Relaxed structures from a DFT study of interstitial O next to interstitial O in SiO2 (P3221)

They can include metastable forms, forms that only their symmetry keeps from distorting, and reference structures, such as a clean host or a free molecule. Many lattices were held, and may come from another functional. Learned potentials proposed many of the starting structures, and made any amorphous part.

A supercell with the defect (50 O and 24 Si atoms, charge -2), relaxed in r2SCAN:
74
Lattice="0 -8.5203 -5.416 0 8.5203 -5.416 9.8384 0 -5.416" pbc="T T T"
O 8.151 0.632 -13.819
O 6.437 -1.243 -13.285
O 8.739 3.112 -13.262
Si 7.252 -0.016 -12.652
Si 9.678 4.286 -12.665
O 8.789 -3.073 -12.148
O 8.687 5.432 -12.143
O 6.289 1.103 -12.002
O 3.574 -0.58 -11.581
O 8.186 -0.584 -11.467
O 5.673 3.586 -11.461
Si 8.714 -2.017 -10.944
Si 8.512 6.393 -10.853
Si 3.776 -1.987 -10.826
Si 6.207 2.211 -10.827
O 7.65 -6.025 -10.187
O 5.264 -1.866 -10.162
O 1.259 -0.634 -10.157
O 2.752 2.437 -10.188
O 7.662 2.457 -10.182
O 7.132 5.933 -10.14
O 7.741 -2.562 -9.78
O 2.783 -2.505 -9.677
O 0.293 1.835 -9.653
O 9.58 6.074 -9.732
O 5.22 1.724 -9.647
Si 6.331 -2.308 -9.053
Si 1.258 -2.068 -9.146
Si 8.678 -6.501 -9.033
Si 3.742 1.939 -9.026
Si 8.743 2.05 -9.046
Si 6.025 6.262 -9.049
O 5.942 -3.716 -8.372
O 5.606 4.847 -8.399
O 3.299 0.554 -8.34
O 8.237 0.735 -8.263
O 1.184 -3.515 -8.177
O 8.931 3.272 -8.034
O 3.849 -5.23 -7.918
O 6.461 -1.153 -7.922
O 3.786 3.065 -7.857
O 1.236 -1.063 -7.814
Si 0.042 -4.156 -7.287
Si 4.885 -4.211 -7.255
Si 2.233 0.025 -7.237
Si 7.31 -0.003 -7.171
Si 4.711 4.218 -7.213
O 1.385 -7.286 -6.68
O 4.182 -2.886 -6.683
O 1.403 1.292 -6.682
O 6.274 1.052 -6.509
O 3.81 5.355 -6.548
O 5.698 3.579 -6.104
O 1.188 7.348 -6.111
O 0.726 -4.866 -5.997
O 3.07 -0.601 -6
O 8.222 -0.622 -5.994
O 0.75 3.71 -6.041
Si 3.666 -1.989 -5.454
Si 1.288 -6.28 -5.448
Si 6.185 2.221 -5.387
Si 1.318 2.319 -5.443
O 0.306 -1.795 -4.868
O 2.752 2.526 -4.752
O 2.624 -2.9 -4.631
O 4.824 -1.556 -4.433
O 0.292 1.705 -4.361
O 5.181 1.787 -4.212
Si 1.354 -2.365 -3.786
Si 3.717 2.035 -3.528
O 0.784 -3.653 -2.998
O 1.764 -1.124 -2.912
O 3.244 0.745 -2.78
Si 2.25 -0.143 -1.673

A supercell with the defect (50 O and 24 Si atoms, charge -2), relaxed in HSE06:
74
Lattice="0 -8.5203 -5.416 0 8.5203 -5.416 9.8384 0 -5.416" pbc="T T T"
O 8.164 0.644 -13.806
O 6.446 -1.229 -13.304
O 8.75 3.124 -13.276
Si 7.262 -0.015 -12.654
Si 9.687 4.286 -12.663
O 8.797 -3.082 -12.14
O 8.698 5.424 -12.131
O 6.302 1.096 -11.996
O 3.574 -0.595 -11.593
O 8.186 -0.597 -11.475
O 5.679 3.575 -11.473
Si 8.706 -2.026 -10.943
Si 8.515 6.392 -10.852
Si 3.771 -1.994 -10.829
Si 6.205 2.206 -10.829
O 7.629 -6.029 -10.172
O 5.248 -1.862 -10.152
O 1.277 -0.633 -10.164
O 2.738 2.446 -10.174
O 7.647 2.458 -10.167
O 7.14 5.931 -10.138
O 7.719 -2.568 -9.794
O 2.773 -2.511 -9.69
O 5.206 1.723 -9.663
O 0.274 1.84 -9.679
O 9.582 6.099 -9.729
Si 6.321 -2.303 -9.056
Si 1.261 -2.059 -9.15
Si 6.034 6.263 -9.051
Si 8.674 -6.495 -9.036
Si 3.74 1.948 -9.028
Si 8.737 2.055 -9.045
O 5.932 -3.703 -8.364
O 5.623 4.858 -8.384
O 3.304 0.568 -8.334
O 1.18 -3.502 -8.184
O 8.236 0.75 -8.25
O 8.943 3.28 -8.045
O 3.858 -5.238 -7.924
O 6.467 -1.145 -7.936
O 3.799 3.077 -7.87
O 1.255 -1.06 -7.818
Si 0.049 -4.152 -7.294
Si 4.884 -4.217 -7.255
Si 2.248 0.025 -7.236
Si 7.31 -0.004 -7.173
Si 4.722 4.218 -7.213
O 1.401 -7.281 -6.677
O 4.172 -2.909 -6.667
O 1.414 1.28 -6.671
O 6.277 1.042 -6.502
O 3.821 5.344 -6.54
O 5.699 3.564 -6.111
O 1.193 7.369 -6.091
O 0.739 -4.866 -6.014
O 3.09 -0.608 -6.012
O 8.218 -0.634 -6.004
O 0.75 3.694 -6.046
Si 1.288 -6.276 -5.453
Si 3.667 -1.995 -5.452
Si 6.176 2.211 -5.387
Si 1.311 2.307 -5.44
O 0.285 -1.796 -4.847
O 2.731 2.517 -4.733
O 2.611 -2.878 -4.625
O 4.83 -1.572 -4.438
O 0.271 1.697 -4.374
O 5.162 1.777 -4.227
Si 1.345 -2.35 -3.775
Si 3.71 2.027 -3.526
O 0.794 -3.639 -2.982
O 1.745 -1.11 -2.904
O 3.248 0.739 -2.774
Si 2.25 -0.143 -1.669

A supercell with the defect (50 O and 24 Si atoms, charge -2), relaxed in PBEsol:
74
Lattice="0 -8.5203 -5.416 0 8.5203 -5.416 9.8384 0 -5.416" pbc="T T T"
O 8.134 0.609 -13.841
O 6.431 -1.273 -13.255
O 8.712 3.096 -13.234
Si 9.671 4.283 -12.671
Si 7.24 -0.019 -12.648
O 8.774 -3.062 -12.165
O 6.264 1.112 -12.018
O 3.581 -0.544 -11.571
O 8.186 -0.558 -11.448
O 5.663 3.607 -11.444
Si 8.718 -2.008 -10.947
Si 8.532 6.408 -10.862
Si 3.773 -1.971 -10.829
Si 6.209 2.218 -10.829
O 7.667 -6.009 -10.2
O 5.277 -1.852 -10.178
O 2.768 2.438 -10.204
O 7.683 2.467 -10.211
O 7.138 5.937 -10.159
O 1.258 -0.639 -10.144
O 7.759 -2.567 -9.767
O 2.802 -2.519 -9.663
O 9.584 6.045 -9.724
O 5.242 1.72 -9.626
O 0.31 1.824 -9.619
Si 6.332 -2.311 -9.054
Si 1.267 -2.082 -9.138
Si 8.749 2.046 -9.055
Si 6.031 6.253 -9.053
Si 8.675 -6.508 -9.027
Si 3.747 1.933 -9.024
O 5.942 -3.739 -8.391
O 5.609 4.819 -8.424
O 3.308 0.532 -8.349
O 8.232 0.718 -8.289
O 1.204 -3.534 -8.17
O 8.915 3.267 -8.026
O 3.823 -5.231 -7.902
O 6.447 -1.165 -7.901
O 1.222 -1.076 -7.796
O 3.767 3.057 -7.842
Si 0.037 -4.157 -7.283
Si 4.876 -4.204 -7.258
Si 2.227 0.027 -7.237
Si 7.306 0.001 -7.171
Si 4.704 4.222 -7.217
O 8.689 -3.061 -6.76
O 1.357 -7.287 -6.687
O 4.185 -2.853 -6.709
O 1.39 1.311 -6.708
O 3.799 5.38 -6.575
O 6.262 1.066 -6.52
O 5.692 3.603 -6.086
O 1.192 7.336 -6.089
O 0.708 -4.86 -5.973
O 3.061 -0.576 -5.976
O 8.238 -0.591 -5.984
O 0.747 3.733 -6.028
Si 3.669 -1.977 -5.454
Si 1.325 2.329 -5.45
Si 1.284 -6.285 -5.44
Si 6.187 2.232 -5.383
O 0.326 -1.784 -4.886
O 2.776 2.543 -4.778
O 2.64 -2.924 -4.637
O 4.828 -1.533 -4.425
O 0.317 1.696 -4.351
O 5.197 1.782 -4.189
Si 1.358 -2.387 -3.795
Si 3.713 2.037 -3.529
O 0.78 -3.697 -3.031
O 1.758 -1.155 -2.893
O 3.218 0.734 -2.799
Si 2.239 -0.146 -1.669

A supercell with the defect (50 O and 24 Si atoms, charge -2), relaxed in RPBE:
74
Lattice="0 -8.5203 -5.416 0 8.5203 -5.416 9.8384 0 -5.416" pbc="T T T"
O 8.143 0.602 -13.855
O 6.45 -1.293 -13.244
O 8.699 3.101 -13.228
Si 7.25 -0.02 -12.651
Si 9.673 4.287 -12.669
O 8.732 -3.072 -12.175
O 6.259 1.112 -12.033
O 3.575 -0.54 -11.575
O 8.203 -0.543 -11.441
O 5.654 3.61 -11.433
Si 8.715 -2.012 -10.951
Si 8.521 6.412 -10.862
Si 3.766 -1.974 -10.835
Si 6.215 2.216 -10.831
O 7.694 -5.997 -10.223
O 5.284 -1.855 -10.201
O 2.796 2.446 -10.215
O 7.702 2.469 -10.226
O 7.13 5.897 -10.174
O 1.26 -0.636 -10.122
O 7.77 -2.557 -9.745
O 2.805 -2.536 -9.658
O 9.561 6.056 -9.706
O 5.265 1.698 -9.614
O 0.335 1.834 -9.599
Si 6.323 -2.312 -9.055
Si 1.262 -2.095 -9.129
Si 8.751 2.026 -9.053
Si 6.04 6.247 -9.055
Si 8.685 -6.503 -9.03
Si 3.76 1.921 -9.022
O 5.934 -3.749 -8.397
O 3.31 0.512 -8.355
O 5.595 4.809 -8.441
O 8.233 0.673 -8.316
O 1.185 -3.575 -8.182
O 8.88 3.231 -7.99
O 3.802 -5.232 -7.891
O 6.403 -1.164 -7.891
O 1.229 -1.105 -7.766
O 3.767 3.035 -7.824
Si 0.011 -4.171 -7.277
Si 4.865 -4.203 -7.253
Si 2.226 0.024 -7.229
Si 7.285 0.002 -7.177
Si 4.696 4.224 -7.217
O 8.696 -3.038 -6.777
O 1.351 -7.263 -6.695
O 4.174 -2.842 -6.711
O 1.372 1.311 -6.715
O 3.768 5.382 -6.595
O 6.249 1.098 -6.549
O 5.7 3.641 -6.072
O 1.171 7.341 -6.089
O 0.705 -4.837 -5.951
O 8.205 -0.577 -5.965
O 3.069 -0.55 -5.954
O 0.744 3.743 -6.013
Si 1.297 -6.266 -5.435
Si 3.688 -1.957 -5.442
Si 1.331 2.33 -5.448
Si 6.198 2.253 -5.389
O 0.346 -1.819 -4.926
O 2.797 2.55 -4.799
O 2.683 -2.913 -4.595
O 4.861 -1.493 -4.431
O 0.338 1.691 -4.328
O 5.222 1.791 -4.181
Si 1.362 -2.387 -3.795
Si 3.723 2.038 -3.535
O 0.802 -3.708 -3.028
O 1.692 -1.118 -2.907
O 3.228 0.724 -2.818
Si 2.226 -0.135 -1.675
